Relaxed surfaces of P2S3 (P21)

Miller indices refer to the conventional cell with roughly a = 10.8 Å, b = 4.4 Å, c = 5.6 Å, beta = 118.8°. A slab's termination, or an adsorbate's site, needn't be the most stable one. Unless it was free, the lattice is the bulk crystal's, which may come from another functional.

A (001) slab (12 P and 18 S atoms), relaxed in r2SCAN+rVV10:
30
Lattice="4.4755 0 0 0 10.6077 0 0 0 26.0039" pbc="T T F"
S 4.233 1.912 6.814
S 4.222 7.977 6.787
P 2.803 6.496 7.319
P 2.805 3.381 7.357
S 1.747 10.248 7.824
S 3.979 4.949 8.229
P 0.547 8.679 8.65
P 0.559 1.21 8.674
S 2.001 2.672 9.214
S 1.975 7.195 9.171
S 4.238 4.119 11.806
S 4.2 10.224 11.816
P 2.785 5.58 12.32
P 2.769 8.735 12.313
S 1.732 1.854 12.852
S 3.969 7.168 13.152
P 0.531 0.288 13.691
P 0.547 3.442 13.684
S 2 4.903 14.197
S 1.962 9.406 14.188
S 4.212 1.827 16.833
S 4.239 6.35 16.79
P 2.797 7.812 17.33
P 2.785 0.344 17.354
S 1.741 4.073 17.775
S 3.985 9.383 18.18
P 0.567 5.642 18.647
P 0.565 2.527 18.685
S 1.984 1.045 19.217
S 1.996 7.111 19.19
